Relaxed structures from a DFT study of these cases:
- Ti in place of one Si atom 0.4 Å below the Sc-terminated ScSi(010) surface; axes c < a < b
- Ti in place of one Si atom 2.1 Å below the Sc-terminated ScSi(010) surface; axes c < a < b
- Ti in place of one Si atom 5.4 Å below the Sc-terminated ScSi(010) surface; axes c < a < b

They can include metastable forms, forms that only their symmetry keeps from distorting, and reference structures, such as a clean host or a free molecule. Many lattices were held, and may come from another functional. Learned potentials proposed many of the starting structures, and made any amorphous part.

A slab (24 Sc, 23 Si and 1 Ti atoms), relaxed in rev-vdW-DF2 with the first 16 atoms held:
48
Lattice="7.9506 0 0 -3.9753 7.3165 0 0 0 26.1" pbc="T T F"
Sc 1.988 2.744 5.5
Sc 5.963 2.744 5.5
Sc -1.988 6.402 5.5
Sc 1.988 6.402 5.5
Si 0 0.915 6.062
Si 3.975 0.915 6.062
Si 0 4.573 6.062
Si 3.975 4.573 6.062
Si 0 2.744 7.682
Si 3.975 2.744 7.682
Si 0 6.402 7.682
Si 3.975 6.402 7.682
Sc 1.988 0.915 8.244
Sc 5.963 0.915 8.244
Sc -1.988 4.573 8.244
Sc 1.988 4.573 8.244
Sc -0.002 2.747 10.433
Sc 3.973 2.74 10.433
Sc -0.002 6.402 10.433
Sc 3.973 6.402 10.43
Si 1.98 0.914 10.996
Si 5.966 0.914 10.996
Si -1.995 4.573 10.996
Si 1.991 4.573 10.996
Si 1.985 2.744 12.608
Si 5.96 2.744 12.608
Si -2.003 6.402 12.606
Si 1.998 6.402 12.606
Sc -0.003 0.925 13.209
Sc 3.973 0.909 13.166
Sc -0.003 4.579 13.166
Sc 3.973 4.563 13.209
Sc 1.983 2.745 15.362
Sc 5.959 2.744 15.362
Sc -1.982 6.403 15.362
Sc 1.973 6.403 15.362
Si 3.971 0.933 15.895
Si -0.004 4.556 15.895
Si -0.004 0.808 16.056
Si 3.971 4.682 16.055
Si -0.004 6.403 17.537
Si -0.004 2.687 17.583
Si 3.971 2.802 17.581
Sc 2.056 0.942 18.015
Sc 5.886 0.942 18.015
Sc -1.92 4.547 18.015
Sc 1.911 4.547 18.015
Ti 3.971 6.403 18.05

A slab (24 Sc, 23 Si and 1 Ti atoms), relaxed in rev-vdW-DF2 with the first 16 atoms held:
48
Lattice="7.9506 0 0 -3.9753 7.3165 0 0 0 26.1" pbc="T T F"
Sc 1.988 2.744 5.5
Sc 5.963 2.744 5.5
Sc -1.988 6.402 5.5
Sc 1.988 6.402 5.5
Si 0 0.915 6.062
Si 3.975 0.915 6.062
Si 0 4.573 6.062
Si 3.975 4.573 6.062
Si 0 2.744 7.682
Si 3.975 2.744 7.682
Si 0 6.402 7.682
Si 3.975 6.402 7.682
Sc 1.988 0.915 8.244
Sc 5.963 0.915 8.244
Sc -1.988 4.573 8.244
Sc 1.988 4.573 8.244
Sc -0.001 2.743 10.42
Sc 3.974 2.741 10.432
Sc -0.001 6.403 10.439
Sc 3.974 6.392 10.442
Si 1.98 0.899 10.991
Si 5.968 0.899 10.992
Si -1.988 4.582 10.998
Si 1.985 4.582 10.999
Si 1.978 2.742 12.559
Si 5.971 2.742 12.559
Si -1.996 6.399 12.639
Si 1.994 6.399 12.639
Sc -0.001 0.912 13.195
Sc 3.974 0.934 13.188
Sc 3.974 4.541 13.25
Sc -0.001 4.579 13.191
Sc 1.82 2.788 15.263
Sc 6.127 2.788 15.263
Sc -2.02 6.443 15.43
Sc 2.017 6.442 15.43
Si 3.974 1.185 15.926
Si -0.002 0.913 15.99
Si -0.002 4.709 15.984
Ti 3.974 3.815 16.643
Si -0.002 2.85 17.558
Si 3.973 6.442 17.618
Si -0.001 6.58 17.565
Sc 2.093 1.171 18.059
Sc 5.854 1.171 18.06
Sc -1.897 4.707 18.239
Sc 1.893 4.707 18.239
Si 3.973 2.965 19.005

A slab (24 Sc, 23 Si and 1 Ti atoms), relaxed in rev-vdW-DF2 with the first 16 atoms held:
48
Lattice="7.9506 0 0 -3.9753 7.3165 0 0 0 26.1" pbc="T T F"
Sc 1.988 2.744 5.5
Sc 5.963 2.744 5.5
Sc -1.988 6.402 5.5
Sc 1.988 6.402 5.5
Si 0 0.915 6.062
Si 3.975 0.915 6.062
Si 0 4.573 6.062
Si 3.975 4.573 6.062
Si 0 2.744 7.682
Si 3.975 2.744 7.682
Si 0 6.402 7.682
Si 3.975 6.402 7.682
Sc 1.988 0.915 8.244
Sc 5.963 0.915 8.244
Sc -1.988 4.573 8.244
Sc 1.988 4.573 8.244
Sc -0.002 2.732 10.426
Sc 3.974 2.746 10.433
Sc -0.002 6.415 10.426
Sc 3.974 6.401 10.433
Si 1.986 0.916 10.999
Si 5.961 0.915 10.999
Si -1.971 4.574 11.003
Si 1.967 4.574 11.003
Si 1.969 2.734 12.606
Si 5.977 2.734 12.605
Si -1.973 6.414 12.606
Si 1.968 6.414 12.606
Sc 3.973 4.574 13.08
Sc -0.003 0.889 13.227
Sc 3.973 0.943 13.227
Sc -0.003 4.574 13.212
Sc 1.932 2.694 15.403
Sc 6.009 2.695 15.403
Sc -1.942 6.452 15.403
Sc 1.932 6.453 15.403
Ti 3.97 4.573 15.923
Si -0.005 0.868 16.003
Si 3.97 0.963 16.003
Si -0.005 4.574 15.991
Si -0.005 2.739 17.647
Si -0.005 6.408 17.647
Si 3.97 2.711 17.656
Si 3.97 6.436 17.655
Sc -2.02 4.574 18.028
Sc 2.01 4.574 18.029
Sc 1.982 0.916 18.107
Sc 5.958 0.915 18.107

A slab (24 Sc, 23 Si and 1 Ti atoms), relaxed in rev-vdW-DF2 with the first 16 atoms held:
48
Lattice="7.9506 0 0 -3.9753 7.3165 0 0 0 26.1" pbc="T T F"
Sc 1.988 2.744 5.5
Sc 5.963 2.744 5.5
Sc -1.988 6.402 5.5
Sc 1.988 6.402 5.5
Si 0 0.915 6.062
Si 3.975 0.915 6.062
Si 0 4.573 6.062
Si 3.975 4.573 6.062
Si 0 2.744 7.682
Si 3.975 2.744 7.682
Si 0 6.402 7.682
Si 3.975 6.402 7.682
Sc 1.988 0.915 8.244
Sc 5.963 0.915 8.244
Sc -1.988 4.573 8.244
Sc 1.988 4.573 8.244
Sc -0.002 6.403 10.413
Sc 3.973 6.402 10.413
Sc 0.004 2.744 10.459
Sc 3.967 2.744 10.459
Si 1.985 0.92 11.013
Si 5.961 0.913 11.007
Si -1.99 4.576 11.006
Si 1.985 4.568 11.013
Si 5.96 2.745 12.614
Si -1.99 6.441 12.59
Si 1.985 6.364 12.59
Ti 1.985 2.744 12.739
Sc -0.06 0.858 13.211
Sc 4.03 0.858 13.211
Sc -0.06 4.63 13.211
Sc 4.03 4.631 13.211
Sc 5.959 2.743 15.406
Sc -1.991 6.432 15.382
Sc 1.984 6.371 15.382
Sc 1.984 2.743 15.552
Si -0.02 0.901 15.993
Si 3.987 0.901 15.993
Si -0.02 4.585 15.993
Si 3.987 4.585 15.993
Si -0.027 2.743 17.664
Si 3.994 2.743 17.664
Si -0.004 6.402 17.653
Si 3.972 6.402 17.653
Sc 1.984 0.918 18.053
Sc 5.959 0.896 18.068
Sc -1.992 4.59 18.067
Sc 1.984 4.568 18.053
